Relaxed structures: AgNbO3/NaSbO3 on PbTiO3(001)

Each layer is strained to the substrate's lattice, and an alloy is one ordered cell. In a superlattice, the layers' middles were held while the interfaces relaxed.

Bulk AgNbO3, strained in its (001) plane, started from a⁻a⁻c⁺ tilts (AgNbO3), relaxed in r2SCAN:
{"group": "Pnma", "cell": {"a": 5.564, "b": 7.857, "c": 5.564}, "sites": [["Ag", "4c", 0.0081, 0.75, 0.4993], ["Nb", "4a", 0, 0, 0], ["O", "4c", 0.0093, 0.25, 0.0568], ["O", "8d", 0.2172, 0.0284, 0.7167]]}

Bulk AgNbO3, strained in its (001) plane, started from a⁻a⁻c⁻ tilts (AgNbO3), relaxed in r2SCAN:
{"group": "C2/c", "cell": {"a": 9.536, "b": 5.564, "c": 5.564, "beta": 124.56}, "sites": [["Ag", "4e", 0, 0.2513, 0.75], ["Nb", "4d", 0.25, 0.25, 0.5], ["O", "4e", 0, 0.3096, 0.25], ["O", "8f", 0.2202, 0.0309, 0.7515]]}

A superlattice of the two layers (11 Ag, 13 Na, 11 Nb, 72 O and 13 Sb atoms), relaxed in r2SCAN:
120
Lattice="5.564 0 0 0 5.564 0 0 0.4254 46.3546" pbc="T T T"
Nb 0.015 0.027 0.027
Sb 2.78 2.802 0.023
O 3.998 1.23 0.265
O 4.332 4.009 0.283
Ag 0.015 2.802 1.949
O 0.337 0.047 1.98
Ag 2.797 0.057 1.976
O 2.396 2.799 1.964
O 4.363 1.649 3.698
O 3.975 4.451 3.704
Nb 2.951 2.878 3.898
Nb 0.174 0.044 3.965
O 1.586 1.273 4.185
O 1.189 4.032 4.166
Ag 2.826 0.131 5.919
O 5.228 0.12 5.896
Ag 0.01 2.871 5.899
O 3.104 2.897 5.883
O 1.219 1.715 7.619
O 1.563 4.497 7.619
Nb 0 0.155 7.853
Nb 2.782 2.937 7.853
O 4.001 1.376 8.087
O 4.345 4.158 8.087
O 0.331 0.193 9.816
Ag 2.775 0.193 9.816
Ag 0.007 2.975 9.816
O 2.451 2.975 9.816
O 4.345 1.792 11.545
O 4.001 4.574 11.545
Nb 0 0.232 11.779
Nb 2.782 3.014 11.779
O 1.563 1.454 12.013
O 1.219 4.236 12.013
Ag 2.789 0.271 13.742
O 5.233 0.271 13.742
O 3.113 3.053 13.742
Ag 5.557 3.053 13.742
O 1.181 1.899 15.468
O 1.597 4.681 15.463
Nb 0.025 0.145 15.706
Nb 2.753 2.928 15.7
O 3.981 1.514 15.939
O 4.362 4.294 15.936
O 0.327 0.344 17.666
Ag 2.791 0.351 17.67
O 2.447 3.14 17.663
Ag 5.55 3.129 17.676
O 4.336 1.939 19.382
O 3.987 4.742 19.398
Nb 0.036 0.551 19.627
Nb 2.76 3.332 19.614
O 1.579 1.593 19.863
O 1.225 4.4 19.874
O 5.176 0.385 21.571
Na 2.808 0.564 21.604
O 3.169 3.171 21.57
Ag 5.551 3.248 21.566
O 1.197 2.023 23.166
O 1.638 4.839 23.194
Sb 0.007 0.418 23.493
Sb 2.793 3.218 23.499
O 3.971 1.624 23.809
O 4.375 4.421 23.857
Na 2.825 0.258 25.397
O 0.489 0.556 25.402
Na 5.524 3.025 25.407
O 2.294 3.314 25.403
O 3.976 1.631 26.963
O 4.374 4.412 26.964
Sb 0 0.429 27.308
Sb 2.784 3.21 27.309
O 1.591 4.79 27.647
O 1.194 2.007 27.653
O 5.069 0.314 29.213
Na 2.735 0.604 29.213
O 3.279 3.097 29.213
Na 0.048 3.387 29.214
O 1.196 2.002 30.773
O 1.586 4.784 30.773
Sb 0 0.425 31.118
Sb 2.782 3.207 31.118
O 3.978 1.631 31.463
O 4.368 4.413 31.463
O 0.497 0.538 33.023
Na 5.515 3.03 33.023
O 2.285 3.32 33.023
Na 2.831 5.812 33.023
O 3.978 1.631 34.582
O 4.368 4.413 34.582
Sb 0 0.425 34.927
Sb 2.782 3.207 34.927
O 1.196 2.002 35.272
O 1.586 4.784 35.272
Na 2.733 0.603 36.832
O 3.279 3.095 36.832
Na 0.049 3.385 36.832
O 5.067 5.877 36.832
O 1.195 2.004 38.392
O 1.587 4.786 38.391
Sb 0 0.427 38.736
Sb 2.782 3.209 38.738
O 3.977 1.632 39.083
O 4.37 4.414 39.083
O 0.497 0.541 40.641
Na 5.517 3.033 40.647
O 2.288 3.326 40.643
Na 2.83 5.813 40.645
O 3.971 1.628 42.213
O 4.373 4.409 42.216
Sb 0.001 0.428 42.542
Sb 2.78 3.209 42.551
O 1.192 2.014 42.888
O 1.592 4.792 42.895
Na 2.763 0.581 44.467
O 3.255 3.117 44.459
Na 0.036 3.373 44.465
O 5.159 5.925 44.454
O 1.247 1.959 46.079
O 1.532 4.739 46.081
